Relaxed structures: PbZr0.25Sn0.75O3/Ba0.5Sr0.5Zr0.25Hf0.75O3 on PbZr0.25Sn0.75O3(001)

Each layer is strained to the substrate's lattice, and an alloy is one ordered cell. In a superlattice, the layers' middles were held while the interfaces relaxed.

Bulk Ba0.5Sr0.5Zr0.25Hf0.75O3, strained in its (001) plane, started from a⁻a⁻c⁺ tilts (Ba0.5Sr0.5Zr0.25Hf0.75O3), relaxed in r2SCAN:
{"group": "P-1", "cell": {"a": 5.781, "b": 5.781, "c": 8.354, "alpha": 90.02, "beta": 90.03, "gamma": 90.0}, "sites": [["Ba", "2i", 0.4929, 0.993, 0.2509], ["Hf", "1b", 0, 0, 0.5], ["Hf", "1e", 0.5, 0.5, 0], ["Hf", "1h", 0.5, 0.5, 0.5], ["O", "2i", 0.0248, 0.9607, 0.7489], ["O", "2i", 0.2157, 0.7137, 0.032], ["O", "2i", 0.2226, 0.7225, 0.4682], ["O", "2i", 0.2717, 0.2284, 0.5004], ["O", "2i", 0.2812, 0.2205, 0.9997], ["O", "2i", 0.4619, 0.525, 0.75], ["Sr", "2i", 0.0082, 0.5079, 0.7485], ["Zr", "1a", 0, 0, 0]]}

Bulk Ba0.5Sr0.5Zr0.25Hf0.75O3, strained in its (001) plane, started from a⁻a⁻c⁻ tilts (Ba0.5Sr0.5Zr0.25Hf0.75O3), relaxed in r2SCAN:
{"group": "P-1", "cell": {"a": 5.781, "b": 5.781, "c": 8.392, "alpha": 90.01, "beta": 90.02, "gamma": 90.0}, "sites": [["Ba", "2i", 0.5, 0, 0.2509], ["Hf", "1b", 0, 0, 0.5], ["Hf", "1e", 0.5, 0.5, 0], ["Hf", "1h", 0.5, 0.5, 0.5], ["O", "2i", 0.0005, 0.9967, 0.7489], ["O", "2i", 0.2042, 0.7023, 0.0016], ["O", "2i", 0.2078, 0.2923, 0.501], ["O", "2i", 0.2856, 0.7855, 0.4987], ["O", "2i", 0.2909, 0.2109, 0.9992], ["O", "2i", 0.4992, 0.502, 0.7499], ["Sr", "2i", 0.0003, 0.501, 0.7492], ["Zr", "1a", 0, 0, 0]]}

A superlattice of the two layers (5 Ba, 8 Hf, 72 O, 13 Pb, 10 Sn, 6 Sr and 6 Zr atoms), relaxed in r2SCAN:
120
Lattice="5.781 0 0 0 5.781 0 -0.0071 0.062 49.6066" pbc="T T T"
Zr 0.006 0.026 0.032
Sn 2.911 2.917 0.04
O 4.221 1.349 0.192
O 4.535 4.148 0.232
Ba 2.898 0.006 2.093
Sr 0.023 2.887 2.132
O 2.701 2.919 2.115
O 0.128 5.771 2.118
O 4.556 1.67 4.123
O 4.138 4.525 4.148
Hf 2.875 2.89 4.197
Hf 0.005 5.775 4.203
O 1.643 1.24 4.254
O 1.192 4.087 4.293
O 5.739 0.023 6.289
O 2.957 2.891 6.293
Sr 5.752 2.866 6.291
Ba 2.892 5.771 6.285
O 4.102 1.218 8.386
O 1.183 1.72 8.379
Hf 2.893 2.889 8.392
O 4.603 4.059 8.406
O 1.684 4.561 8.399
Zr 0.002 5.78 8.392
O 0.006 0.018 10.499
Sr 0.005 2.883 10.497
O 2.889 2.877 10.491
Ba 2.894 5.779 10.497
O 1.655 1.239 12.599
O 4.583 1.688 12.597
Hf 2.894 2.889 12.588
O 1.205 4.089 12.58
O 4.134 4.539 12.577
Hf 0.004 5.779 12.588
Sr 0.003 2.894 14.68
O 2.9 2.9 14.686
O 0.001 5.76 14.677
Ba 2.895 5.779 14.679
O 1.182 1.723 16.745
O 1.686 4.569 16.747
O 4.115 1.239 16.819
Hf 2.886 2.899 16.782
O 4.588 4.075 16.814
Zr 0.012 5.785 16.782
Sr 0.044 2.938 18.857
O 2.75 2.907 18.884
O 0.094 5.717 18.887
Ba 2.904 5.803 18.894
O 4.606 1.707 20.759
O 4.128 4.555 20.926
Hf 2.917 2.909 20.972
Hf 0.006 5.795 20.97
O 1.679 1.225 21.094
O 1.206 4.087 21.083
Pb 2.962 0.144 23.042
O 5.492 0.096 23.029
O 3.181 2.704 23.038
Sr -0.002 2.9 23.024
O 1.553 4.405 24.81
O 1.298 1.591 24.873
Sn 2.88 2.895 25.082
Zr 0.034 5.781 25.089
O 4.52 4.094 25.214
O 4.128 1.245 25.315
Pb 5.749 3.036 27.133
Pb 2.948 0.205 27.162
O 2.577 2.748 27.157
O 0.251 5.656 27.176
O 4.164 1.274 28.926
O 4.519 4.144 28.956
Sn 2.895 2.922 29.204
Sn 0.001 5.794 29.202
O 1.328 1.567 29.475
O 1.571 4.453 29.497
Pb 2.847 0.168 31.23
O 3.275 2.79 31.227
Pb 0.045 3.015 31.208
O 5.445 5.753 31.213
O 1.328 1.612 33.014
O 1.6 4.482 33.012
Sn 2.892 2.912 33.282
Zr 0.001 5.803 33.282
O 4.456 4.213 33.55
O 4.184 1.343 33.551
Pb 5.744 2.851 35.338
O 2.501 2.976 35.338
Pb 2.936 5.722 35.332
O 0.34 0.046 35.35
O 4.164 1.313 37.064
O 4.502 4.2 37.074
Sn 2.89 2.922 37.363
Sn -0.001 5.813 37.363
O 1.278 1.645 37.651
O 1.616 4.532 37.662
Pb 2.843 0.123 39.394
O 3.279 2.869 39.388
Pb 0.036 2.994 39.388
O 5.44 5.799 39.376
O 1.33 1.632 41.193
O 1.604 4.508 41.192
Sn 2.896 2.932 41.441
Zr 5.766 5.83 41.442
O 4.19 1.37 41.704
O 4.465 4.227 41.704
Pb 5.758 2.89 43.504
O 2.523 3.038 43.507
Pb 2.878 5.7 43.512
O 0.328 5.833 43.521
O 4.095 1.266 45.327
O 4.569 4.154 45.305
Sn 0.008 0.063 45.533
Sn 2.877 2.945 45.537
O 1.234 1.713 45.788
O 1.7 4.634 45.765
Pb 2.894 0.192 47.531
O 5.474 5.742 47.543
O 3.24 2.906 47.57
Pb 5.717 3.101 47.626
O 1.633 4.567 49.483
O 1.311 1.694 49.551
